Relaxed structures: Pm-3m LaMg(100) on I-42d MgSiAs2(101)

9 cells of LaMg(100) on 4 of MgSiAs2(101), with [001] along [010]; the film is strained by +2.5% and −0.8% in the plane and −1.4% along its normal. The learned potential PET-MAD placed the film on the substrate, for up to three pairs of terminations. DFT then relaxed up to 6 Å on each side of the interface, with the rest of the substrate held and the rest of the film rigid, and the same atoms of each slab alone.

The interface (80 As, 27 La, 67 Mg and 40 Si atoms), relaxed in r2SCAN+rVV10:
214
Lattice="11.8016 0 0 0 12.1927 0 0 0 50.4" pbc="T T F"
As 3.879 5.137 7.131
As 9.779 5.137 7.131
Mg 3.267 7.622 7.949
Mg 9.168 7.622 7.949
As 4.473 9.982 8.127
As 10.374 9.982 8.127
Mg 0.896 1.239 8.218
Mg 6.797 1.239 8.218
As 1.822 3.892 8.256
As 7.723 3.892 8.256
Si 2.836 11.668 8.72
Si 8.737 11.668 8.72
Si 5.691 5.374 8.78
Si 11.592 5.374 8.78
As 1.031 7.398 9.264
As 6.932 7.398 9.264
As 4.349 1.261 9.441
As 10.25 1.261 9.441
Si 5.776 9.337 10.027
Si 11.677 9.337 10.027
Si 3.106 3.167 10.171
Si 9.007 3.167 10.171
As 1.506 10.967 10.602
As 7.407 10.967 10.602
As 4.457 4.982 10.726
As 10.358 4.982 10.726
Mg 2.785 6.966 11.337
Mg 8.686 6.966 11.337
Mg 0.028 0.725 11.481
Mg 5.929 0.725 11.481
As 1.72 2.644 12.03
As 7.621 2.644 12.03
As 4.617 8.751 12.039
As 10.518 8.751 12.039
Mg 0 4.532 12.722
Mg 5.901 4.532 12.722
Mg 2.95 10.628 12.722
Mg 8.851 10.628 12.722
As 4.426 0.419 13.553
As 10.326 0.419 13.553
As 1.475 6.516 13.553
As 7.376 6.516 13.553
Si 2.95 2.197 14.013
Si 8.851 2.197 14.013
Si 0 8.294 14.013
Si 5.901 8.294 14.013
As 4.213 4.079 14.658
As 10.114 4.079 14.658
As 1.262 10.175 14.658
As 7.163 10.175 14.658
Si 2.95 5.96 15.303
Si 8.851 5.96 15.303
Si 0 12.056 15.303
Si 5.901 12.056 15.303
As 1.475 1.641 15.763
As 7.376 1.641 15.763
As 4.426 7.738 15.763
As 10.326 7.738 15.763
Mg 0 3.625 16.594
Mg 5.901 3.625 16.594
Mg 2.95 9.722 16.594
Mg 8.851 9.722 16.594
As 1.688 5.507 17.24
As 7.589 5.507 17.24
As 4.638 11.603 17.24
As 10.539 11.603 17.24
Mg 2.95 1.291 17.885
Mg 8.851 1.291 17.885
Mg 0 7.388 17.885
Mg 5.901 7.388 17.885
As 4.426 3.275 18.717
As 10.326 3.275 18.717
As 1.475 9.372 18.717
As 7.376 9.372 18.717
Si 2.95 5.053 19.176
Si 8.851 5.053 19.176
Si 0 11.15 19.176
Si 5.901 11.15 19.176
As 1.262 0.838 19.822
As 7.163 0.838 19.822
As 4.213 6.934 19.822
As 10.114 6.934 19.822
Si 0 2.719 20.467
Si 5.901 2.719 20.467
Si 2.95 8.815 20.467
Si 8.851 8.815 20.467
As 1.475 4.497 20.927
As 7.376 4.497 20.927
As 4.426 10.594 20.927
As 10.326 10.594 20.927
Mg 2.95 0.385 21.758
Mg 8.851 0.385 21.758
Mg 0 6.481 21.758
Mg 5.901 6.481 21.758
As 4.638 2.266 22.404
As 10.539 2.266 22.404
As 1.688 8.362 22.404
As 7.589 8.362 22.404
Mg 2.95 4.147 23.049
Mg 8.851 4.147 23.049
Mg 0 10.243 23.049
Mg 5.901 10.243 23.049
As 1.475 0.035 23.881
As 7.376 0.035 23.881
As 4.426 6.131 23.881
As 10.326 6.131 23.881
Si 0 1.813 24.34
Si 5.901 1.813 24.34
Si 2.95 7.909 24.34
Si 8.851 7.909 24.34
As 1.262 3.694 24.985
As 7.163 3.694 24.985
As 4.213 9.79 24.985
As 10.114 9.79 24.985
Si 0 5.575 25.631
Si 5.901 5.575 25.631
Si 2.95 11.671 25.631
Si 8.851 11.671 25.631
As 4.426 1.257 26.09
As 10.326 1.257 26.09
As 1.475 7.353 26.09
As 7.376 7.353 26.09
Mg 2.95 3.241 26.922
Mg 8.851 3.241 26.922
Mg 0 9.337 26.922
Mg 5.901 9.337 26.922
As 4.698 5.069 27.611
As 10.558 5.15 27.587
As 1.725 11.302 27.615
As 7.689 11.144 27.675
Mg 0.18 1.172 28.002
Mg 3.019 7.061 28.096
Mg 5.801 0.82 28.181
Mg 8.652 6.844 28.357
As 10.45 8.64 28.962
As 4.533 8.936 28.994
As 7.497 2.699 29.088
As 1.703 2.908 29.24
Si 0.165 4.658 29.415
Si 6.021 4.542 29.53
Si 9.179 10.517 29.503
Si 3.077 10.614 29.464
As 10.466 0.325 29.998
As 1.52 6.488 30.254
As 6.974 6.523 30.413
As 4.663 0.029 30.496
Mg 7.357 0.14 30.501
Si 9.293 2.278 30.712
Mg 1.262 0.831 30.835
Si 0.059 8.367 30.83
Mg 4.31 7.315 30.89
As 10.464 4.386 31.246
As 1.451 10.258 31.197
As 8.093 9.883 31.495
As 4.819 4.1 31.55
Mg 7.662 4.359 31.878
Si 4.048 1.739 32.064
La 1.869 3.953 32.269
La 9.428 7.244 32.325
As 8.096 1.524 32.709
Si 4.233 9.03 32.982
La 10.394 11.405 32.96
As 0.435 1.506 33.213
La 1.583 7.749 33.334
La 6.12 11.258 33.289
La 5.854 6.735 33.605
La 2.587 11.693 33.582
La 10.143 3.344 34.034
La 5.869 3.063 34.225
Mg 8.222 9.206 35.415
Mg 8.183 5.451 35.54
Mg 8.187 0.927 35.595
Mg 3.601 5.324 35.574
Mg 0.259 5.471 35.59
Mg 4.006 9.146 35.609
Mg 0.05 9.524 35.605
Mg 0.148 0.936 35.767
Mg 4.062 1.092 36.065
La 6.165 3.307 37.511
La 2.046 3.188 37.633
La 9.944 3.212 37.648
La 6.046 7.198 37.605
La 10.039 7.266 37.59
La 6.108 11.251 37.591
La 2.131 11.2 37.737
La 9.945 11.296 37.721
La 2.066 7.332 37.774
Mg 0.148 1.15 39.597
Mg 4.082 1.15 39.597
Mg 8.016 1.15 39.597
Mg 0.148 5.214 39.597
Mg 4.082 5.214 39.597
Mg 8.016 5.214 39.597
Mg 0.148 9.279 39.597
Mg 4.082 9.279 39.597
Mg 8.016 9.279 39.597
La 2.108 3.174 41.546
La 6.042 3.174 41.546
La 9.976 3.174 41.546
La 2.108 7.238 41.546
La 6.042 7.238 41.546
La 9.976 7.238 41.546
La 2.108 11.302 41.546
La 6.042 11.302 41.546
La 9.976 11.302 41.546
Mg 0.143 1.142 43.492
Mg 4.077 1.142 43.492
Mg 8.01 1.142 43.492
Mg 0.143 5.206 43.492
Mg 4.077 5.206 43.492
Mg 8.01 5.206 43.492
Mg 0.143 9.27 43.492
Mg 4.077 9.27 43.492
Mg 8.01 9.27 43.492

The strained slab of Pm-3m LaMg(100) alone (27 La and 27 Mg atoms), relaxed in r2SCAN+rVV10:
54
Lattice="11.8016 0 0 0 12.1927 0 0 0 23.04" pbc="T T F"
La 2.174 3.177 6.753
La 6.107 3.177 6.753
La 10.041 3.177 6.753
La 2.174 7.241 6.753
La 6.107 7.241 6.753
La 10.041 7.241 6.753
La 2.174 11.305 6.753
La 6.107 11.305 6.753
La 10.041 11.305 6.753
Mg 0.209 1.146 8.565
Mg 4.142 1.146 8.565
Mg 8.076 1.146 8.565
Mg 0.209 5.21 8.565
Mg 4.142 5.21 8.565
Mg 8.076 5.21 8.565
Mg 0.209 9.274 8.565
Mg 4.142 9.274 8.565
Mg 8.076 9.274 8.565
La 2.173 3.18 10.47
La 6.107 3.18 10.47
La 10.041 3.18 10.47
La 2.173 7.245 10.47
La 6.107 7.245 10.47
La 10.041 7.245 10.47
La 2.173 11.309 10.47
La 6.107 11.309 10.47
La 10.041 11.309 10.47
Mg 0.211 1.147 12.393
Mg 4.145 1.147 12.393
Mg 8.078 1.147 12.393
Mg 0.211 5.211 12.393
Mg 4.145 5.211 12.393
Mg 8.078 5.211 12.393
Mg 0.211 9.276 12.393
Mg 4.145 9.276 12.393
Mg 8.078 9.276 12.393
La 2.171 3.171 14.342
La 6.105 3.171 14.342
La 10.038 3.171 14.342
La 2.171 7.235 14.342
La 6.105 7.235 14.342
La 10.038 7.235 14.342
La 2.171 11.299 14.342
La 6.105 11.299 14.342
La 10.038 11.299 14.342
Mg 0.205 1.139 16.287
Mg 4.139 1.139 16.287
Mg 8.073 1.139 16.287
Mg 0.205 5.203 16.287
Mg 4.139 5.203 16.287
Mg 8.073 5.203 16.287
Mg 0.205 9.267 16.287
Mg 4.139 9.267 16.287
Mg 8.073 9.267 16.287

The interface (80 As, 27 La, 67 Mg and 40 Si atoms), relaxed in r2SCAN+rVV10:
214
Lattice="11.8016 0 0 0 12.1927 0 0 0 50.4" pbc="T T F"
As 1.973 11.892 6.801
As 7.874 11.892 6.801
Mg 0.703 9.879 7.641
Mg 6.604 9.879 7.641
Mg 0.472 1.369 8.076
Mg 6.373 1.369 8.076
As 1.628 3.747 8.383
As 7.529 3.747 8.383
As 4.248 9.484 8.574
As 10.149 9.484 8.574
Si 2.984 11.473 8.842
Si 8.884 11.473 8.842
As 1.258 7.453 9.337
As 7.159 7.453 9.337
Si 0.31 5.349 9.412
Si 6.211 5.349 9.412
As 4.251 1.155 9.602
As 10.152 1.155 9.602
Si 3 3.054 10.196
Si 8.901 3.054 10.196
Si 5.794 9.175 10.32
Si 11.695 9.175 10.32
As 4.375 4.934 10.711
As 10.276 4.934 10.711
As 1.496 10.916 10.678
As 7.397 10.916 10.678
Mg 2.864 6.967 11.416
Mg 8.765 6.967 11.416
Mg 0.037 0.71 11.561
Mg 5.937 0.71 11.561
As 1.713 2.647 12.153
As 7.613 2.647 12.153
As 4.6 8.711 12.25
As 10.501 8.711 12.25
Mg 0 4.532 12.826
Mg 5.901 4.532 12.826
Mg 2.95 10.628 12.826
Mg 8.851 10.628 12.826
As 4.426 0.419 13.657
As 10.326 0.419 13.657
As 1.475 6.516 13.657
As 7.376 6.516 13.657
Si 2.95 2.197 14.117
Si 8.851 2.197 14.117
Si 0 8.294 14.117
Si 5.901 8.294 14.117
As 4.213 4.079 14.762
As 10.114 4.079 14.762
As 1.262 10.175 14.762
As 7.163 10.175 14.762
Si 2.95 5.96 15.408
Si 8.851 5.96 15.408
Si 0 12.056 15.408
Si 5.901 12.056 15.408
As 1.475 1.641 15.867
As 7.376 1.641 15.867
As 4.426 7.738 15.867
As 10.326 7.738 15.867
Mg 0 3.625 16.699
Mg 5.901 3.625 16.699
Mg 2.95 9.722 16.699
Mg 8.851 9.722 16.699
As 1.688 5.507 17.344
As 7.589 5.507 17.344
As 4.638 11.603 17.344
As 10.539 11.603 17.344
Mg 2.95 1.291 17.99
Mg 8.851 1.291 17.99
Mg 0 7.388 17.99
Mg 5.901 7.388 17.99
As 4.426 3.275 18.821
As 10.326 3.275 18.821
As 1.475 9.372 18.821
As 7.376 9.372 18.821
Si 2.95 5.053 19.28
Si 8.851 5.053 19.28
Si 0 11.15 19.28
Si 5.901 11.15 19.28
As 1.262 0.838 19.926
As 7.163 0.838 19.926
As 4.213 6.934 19.926
As 10.114 6.934 19.926
Si 0 2.719 20.571
Si 5.901 2.719 20.571
Si 2.95 8.815 20.571
Si 8.851 8.815 20.571
As 1.475 4.497 21.031
As 7.376 4.497 21.031
As 4.426 10.594 21.031
As 10.326 10.594 21.031
Mg 2.95 0.385 21.862
Mg 8.851 0.385 21.862
Mg 0 6.481 21.862
Mg 5.901 6.481 21.862
As 4.638 2.266 22.508
As 10.539 2.266 22.508
As 1.688 8.362 22.508
As 7.589 8.362 22.508
Mg 2.95 4.147 23.153
Mg 8.851 4.147 23.153
Mg 0 10.243 23.153
Mg 5.901 10.243 23.153
As 1.475 0.035 23.985
As 7.376 0.035 23.985
As 4.426 6.131 23.985
As 10.326 6.131 23.985
Si 0 1.813 24.444
Si 5.901 1.813 24.444
Si 2.95 7.909 24.444
Si 8.851 7.909 24.444
As 1.262 3.694 25.09
As 7.163 3.694 25.09
As 4.213 9.79 25.09
As 10.114 9.79 25.09
Si 0 5.575 25.735
Si 5.901 5.575 25.735
Si 2.95 11.671 25.735
Si 8.851 11.671 25.735
As 4.426 1.257 26.194
As 10.326 1.257 26.194
As 1.475 7.353 26.194
As 7.376 7.353 26.194
Mg 2.95 3.241 27.026
Mg 8.851 3.241 27.026
Mg 0 9.337 27.026
Mg 5.901 9.337 27.026
As 1.606 11.324 27.609
As 4.665 5.106 27.682
As 10.591 5.141 27.683
As 7.568 11.185 27.661
Mg 3.044 7.083 28.246
Mg 8.936 7.095 28.206
Mg 5.864 0.826 28.349
Mg 11.667 0.934 28.484
As 10.29 9.098 29.116
As 7.432 2.701 29.185
As 1.52 2.838 29.16
As 4.575 8.916 29.209
Si 3.012 10.602 29.298
Si 6.035 4.536 29.521
Si 0.049 4.666 29.62
Si 8.706 10.808 29.695
As 7.506 6.281 30.163
As 1.442 6.55 30.263
As 4.246 0.174 30.383
As 9.925 0.489 30.459
Si 3.013 2.125 30.946
Si 11.705 8.314 30.85
Mg 9.551 4.691 31.004
As 1.606 10.083 31.095
As 4.599 3.87 31.306
Si 8.39 2.184 31.367
Mg 3.955 6.55 31.685
Mg 4.488 9.719 31.732
As 7.446 10.173 31.696
Si 6.586 7.689 31.839
Mg 11.056 10.748 31.828
La 1.344 4.105 32.386
La 5.882 0.445 32.988
La 1.987 0.137 33.125
As 11.419 1.879 33.185
As 11.037 5.89 33.19
La 1.323 8.123 33.439
As 7.201 5.895 33.521
La 9.24 8.128 33.467
La 9.111 0.053 33.646
La 9.236 3.783 34.077
La 5.153 4.006 34.199
La 5.324 8.032 34.478
Mg 11.353 10.337 35.554
Mg 2.934 5.969 35.688
Mg 3.346 10.432 35.677
Mg 11.559 1.778 35.781
Mg 11.312 6.043 35.832
Mg 3.331 1.759 35.891
Mg 7.35 10.289 35.927
Mg 7.213 1.831 36.026
Mg 7.514 6.08 36.127
La 1.451 8.182 37.744
La 5.293 4.039 37.817
La 5.225 8.085 37.781
La 9.377 8.229 37.796
La 9.359 3.895 37.922
La 1.459 3.961 37.873
La 5.341 12.106 37.872
La 9.379 12.178 37.89
La 1.424 12.07 37.985
Mg 3.404 1.98 39.808
Mg 7.338 1.98 39.808
Mg 11.272 1.98 39.808
Mg 3.404 6.044 39.808
Mg 7.338 6.044 39.808
Mg 11.272 6.044 39.808
Mg 3.404 10.109 39.808
Mg 7.338 10.109 39.808
Mg 11.272 10.109 39.808
La 1.43 4.004 41.757
La 5.364 4.004 41.757
La 9.298 4.004 41.757
La 1.43 8.068 41.757
La 5.364 8.068 41.757
La 9.298 8.068 41.757
La 1.43 12.133 41.757
La 5.364 12.133 41.757
La 9.298 12.133 41.757
Mg 3.398 1.972 43.702
Mg 7.332 1.972 43.702
Mg 11.266 1.972 43.702
Mg 3.398 6.036 43.702
Mg 7.332 6.036 43.702
Mg 11.266 6.036 43.702
Mg 3.398 10.1 43.702
Mg 7.332 10.1 43.702
Mg 11.266 10.1 43.702

The interface (80 As, 27 La, 67 Mg and 40 Si atoms), relaxed in r2SCAN+rVV10:
214
Lattice="11.8016 0 0 0 12.1927 0 0 0 50.4" pbc="T T F"
As 3.879 5.137 7.365
As 9.779 5.137 7.365
Mg 3.267 7.622 8.183
Mg 9.168 7.622 8.183
As 4.473 9.982 8.361
As 10.374 9.982 8.361
Mg 0.896 1.239 8.452
Mg 6.797 1.239 8.452
As 1.822 3.892 8.49
As 7.723 3.892 8.49
Si 5.691 5.374 9.014
Si 11.592 5.374 9.014
Si 2.836 11.668 8.954
Si 8.737 11.668 8.954
As 1.031 7.398 9.498
As 6.932 7.398 9.498
As 4.349 1.261 9.675
As 10.25 1.261 9.675
Si 5.776 9.337 10.261
Si 11.677 9.337 10.261
Si 3.106 3.167 10.405
Si 9.007 3.167 10.405
As 1.506 10.967 10.836
As 7.407 10.967 10.836
As 4.457 4.982 10.96
As 10.358 4.982 10.96
Mg 2.785 6.966 11.571
Mg 8.686 6.966 11.571
Mg 0.028 0.725 11.715
Mg 5.929 0.725 11.715
As 1.72 2.644 12.264
As 7.621 2.644 12.264
As 4.617 8.751 12.273
As 10.518 8.751 12.273
Mg 0 4.532 12.956
Mg 5.901 4.532 12.956
Mg 2.95 10.628 12.956
Mg 8.851 10.628 12.956
As 4.426 0.419 13.787
As 10.326 0.419 13.787
As 1.475 6.516 13.787
As 7.376 6.516 13.787
Si 2.95 2.197 14.246
Si 8.851 2.197 14.246
Si 0 8.294 14.246
Si 5.901 8.294 14.246
As 4.213 4.079 14.892
As 10.114 4.079 14.892
As 1.262 10.175 14.892
As 7.163 10.175 14.892
Si 2.95 5.96 15.537
Si 8.851 5.96 15.537
Si 0 12.056 15.537
Si 5.901 12.056 15.537
As 1.475 1.641 15.997
As 7.376 1.641 15.997
As 4.426 7.738 15.997
As 10.326 7.738 15.997
Mg 0 3.625 16.828
Mg 5.901 3.625 16.828
Mg 2.95 9.722 16.828
Mg 8.851 9.722 16.828
As 1.688 5.507 17.474
As 7.589 5.507 17.474
As 4.638 11.603 17.474
As 10.539 11.603 17.474
Mg 2.95 1.291 18.119
Mg 8.851 1.291 18.119
Mg 0 7.388 18.119
Mg 5.901 7.388 18.119
As 4.426 3.275 18.951
As 10.326 3.275 18.951
As 1.475 9.372 18.951
As 7.376 9.372 18.951
Si 2.95 5.053 19.41
Si 8.851 5.053 19.41
Si 0 11.15 19.41
Si 5.901 11.15 19.41
As 1.262 0.838 20.056
As 7.163 0.838 20.056
As 4.213 6.934 20.056
As 10.114 6.934 20.056
Si 0 2.719 20.701
Si 5.901 2.719 20.701
Si 2.95 8.815 20.701
Si 8.851 8.815 20.701
As 1.475 4.497 21.16
As 7.376 4.497 21.16
As 4.426 10.594 21.16
As 10.326 10.594 21.16
Mg 2.95 0.385 21.992
Mg 8.851 0.385 21.992
Mg 0 6.481 21.992
Mg 5.901 6.481 21.992
As 4.638 2.266 22.638
As 10.539 2.266 22.638
As 1.688 8.362 22.638
As 7.589 8.362 22.638
Mg 2.95 4.147 23.283
Mg 8.851 4.147 23.283
Mg 0 10.243 23.283
Mg 5.901 10.243 23.283
As 1.475 0.035 24.115
As 7.376 0.035 24.115
As 4.426 6.131 24.115
As 10.326 6.131 24.115
Si 0 1.813 24.574
Si 5.901 1.813 24.574
Si 2.95 7.909 24.574
Si 8.851 7.909 24.574
As 1.262 3.694 25.219
As 7.163 3.694 25.219
As 4.213 9.79 25.219
As 10.114 9.79 25.219
Si 0 5.575 25.865
Si 5.901 5.575 25.865
Si 2.95 11.671 25.865
Si 8.851 11.671 25.865
As 4.426 1.257 26.324
As 10.326 1.257 26.324
As 1.475 7.353 26.324
As 7.376 7.353 26.324
Mg 2.95 3.241 27.156
Mg 8.851 3.241 27.156
Mg 0 9.337 27.156
Mg 5.901 9.337 27.156
As 4.616 5.13 27.799
As 10.567 5.138 27.839
As 7.686 11.15 27.834
As 1.628 11.262 27.768
Mg 5.951 0.829 28.275
Mg 0.043 1.017 28.417
Mg 8.956 7.104 28.42
Mg 2.816 6.917 28.617
As 4.345 8.979 29.148
As 7.386 2.791 29.276
As 1.508 3.002 29.276
As 10.539 8.943 29.431
Si 5.961 4.673 29.668
Si 2.887 10.713 29.67
Si 9.043 10.731 29.722
Si 0.045 4.771 29.81
As 4.162 0.424 30.237
As 7.142 6.645 30.238
As 10.236 0.487 30.381
As 1.306 6.483 30.836
Si 3.03 2.39 30.935
Si 5.802 8.566 30.95
Si 8.971 2.392 30.984
Mg 6.527 0.538 31.232
As 7.491 10.245 31.443
As 4.722 3.931 31.549
As 10.307 4.231 31.489
Si 11.694 8.396 31.523
As 1.603 10.169 31.617
Mg 0.268 0.219 32.275
Mg 8.655 6.231 32.346
Mg 5.331 6.411 32.501
Mg 2.52 4.963 32.914
Mg 3.564 11.801 32.942
As 7.867 1.822 33.044
As 2.132 1.996 33.018
Mg 3.052 8.437 33.204
Mg 9.396 9.104 33.262
Mg 6.485 4.074 33.833
Mg 6.179 8.86 33.755
Mg 9.702 12.17 34.006
Mg 9.714 4.036 34.061
Mg 6.441 11.885 34.122
La 0.024 6.785 34.622
La 0.477 10.351 35.212
La 0.394 2.102 35.427
La 4.041 2.066 35.51
La 4.145 6.415 35.698
La 8.003 6.513 35.654
La 8.078 2.054 36.015
La 4.242 10.308 36.001
La 8.178 10.174 36.272
Mg 10.264 4.396 37.317
Mg 6.093 4.247 37.547
Mg 2.108 4.321 37.476
Mg 1.991 8.236 37.547
Mg 10.438 8.213 37.513
Mg 2.121 0.148 37.63
Mg 10.333 0.103 37.554
Mg 6.063 0.196 37.751
Mg 6.077 8.214 37.828
La 0.249 2.196 39.577
La 4.183 2.196 39.577
La 8.117 2.196 39.577
La 0.249 6.26 39.577
La 4.183 6.26 39.577
La 8.117 6.26 39.577
La 0.249 10.324 39.577
La 4.183 10.324 39.577
La 8.117 10.324 39.577
Mg 2.219 0.162 41.481
Mg 6.153 0.162 41.481
Mg 10.087 0.162 41.481
Mg 2.219 4.226 41.481
Mg 6.153 4.226 41.481
Mg 10.087 4.226 41.481
Mg 2.219 8.29 41.481
Mg 6.153 8.29 41.481
Mg 10.087 8.29 41.481
La 0.251 2.192 43.293
La 4.185 2.192 43.293
La 8.119 2.192 43.293
La 0.251 6.257 43.293
La 4.185 6.257 43.293
La 8.119 6.257 43.293
La 0.251 10.321 43.293
La 4.185 10.321 43.293
La 8.119 10.321 43.293

The strained slab of Pm-3m LaMg(100) alone (27 La and 27 Mg atoms), relaxed in r2SCAN+rVV10:
54
Lattice="11.8016 0 0 0 12.1927 0 0 0 23.04" pbc="T T F"
Mg 2.342 0.116 6.666
Mg 6.27 0.115 6.673
Mg 10.199 0.127 6.665
Mg 2.323 4.196 6.659
Mg 6.283 4.182 6.658
Mg 10.206 4.205 6.669
Mg 10.205 8.242 6.671
Mg 2.316 8.263 6.661
Mg 6.29 8.277 6.661
La 0.371 2.159 8.705
La 4.301 2.165 8.702
La 8.238 2.161 8.707
La 0.375 6.224 8.71
La 4.306 6.225 8.699
La 8.23 6.223 8.709
La 0.368 10.288 8.711
La 4.3 10.28 8.707
La 8.242 10.287 8.712
Mg 2.34 0.129 10.655
Mg 6.265 0.129 10.653
Mg 10.205 0.132 10.659
Mg 2.34 4.194 10.656
Mg 6.266 4.191 10.656
Mg 10.205 4.193 10.656
Mg 2.337 8.254 10.658
Mg 6.269 8.257 10.658
Mg 10.204 8.251 10.658
La 0.369 2.161 12.583
La 4.303 2.161 12.583
La 8.237 2.161 12.583
La 0.369 6.225 12.583
La 4.303 6.225 12.583
La 8.237 6.225 12.583
La 0.369 10.289 12.583
La 4.303 10.289 12.583
La 8.237 10.289 12.583
Mg 2.339 0.127 14.487
Mg 6.273 0.127 14.487
Mg 10.207 0.127 14.487
Mg 2.339 4.191 14.487
Mg 6.273 4.191 14.487
Mg 10.207 4.191 14.487
Mg 2.339 8.255 14.487
Mg 6.273 8.255 14.487
Mg 10.207 8.255 14.487
La 0.37 2.158 16.299
La 4.304 2.158 16.299
La 8.238 2.158 16.299
La 0.37 6.222 16.299
La 4.304 6.222 16.299
La 8.238 6.222 16.299
La 0.37 10.286 16.299
La 4.304 10.286 16.299
La 8.238 10.286 16.299
